Relaxed point defects in ScSnCaMg7 (P4/nmm)

Each is one defect in a periodic cell, named by the atoms that it adds and removes. Nearby atoms may have rearranged, and its site needn't be the most stable one. Unless it was free, the lattice is the bulk crystal's, which may come from another functional.

One interstitial H atom (Ca4HMg28Sc4Sn4, net moment 3.3 μB), relaxed in r2SCAN with the lattice free:
41
Lattice="-4.5819 -4.5819 0 -9.1637 0 0 22.9094 0.0002 -23.2906" pbc="T T T"
H 20.608 -0.013 -22.846
Sn 13.735 -2.304 -21.349
Sn 18.317 -2.304 -21.349
Ca 16.026 -0.013 -20.716
Ca 11.444 -0.013 -20.605
Mg 6.862 -2.285 -18.093
Mg 11.444 -2.323 -18.093
Mg 9.134 -0.013 -18.093
Mg 13.754 -0.013 -18.093
Mg 6.862 -0.013 -15.952
Mg 11.444 -0.013 -15.984
Mg 4.571 -2.304 -15.925
Mg 9.153 -2.304 -15.925
Mg 2.28 -2.301 -13.776
Mg 6.862 -2.308 -13.776
Mg 4.568 -0.013 -13.776
Mg 9.156 -0.013 -13.776
Mg -0.011 -2.304 -11.623
Mg 4.571 -2.304 -11.623
Mg 2.28 -0.013 -11.609
Mg 6.862 -0.013 -11.62
Mg 2.28 -2.298 -9.457
Mg 6.862 -2.311 -9.457
Mg 4.564 -0.013 -9.457
Mg 9.16 -0.013 -9.457
Mg 2.28 -0.013 -7.292
Mg 6.862 -0.013 -7.335
Mg -0.011 -2.304 -7.248
Mg 4.571 -2.304 -7.248
Mg -2.302 -2.28 -5.134
Mg 2.28 -2.329 -5.134
Mg -0.035 -0.014 -5.134
Mg 4.595 -0.014 -5.134
Ca -4.593 -2.304 -2.662
Ca -0.011 -2.304 -2.662
Sn -2.302 -0.014 -2.46
Sn -6.884 -0.014 -1.936
Sc -6.884 -2.386 -0.054
Sc -2.302 -2.223 -0.054
Sc -4.511 -0.014 -0.054
Sc -0.093 -0.014 -0.054
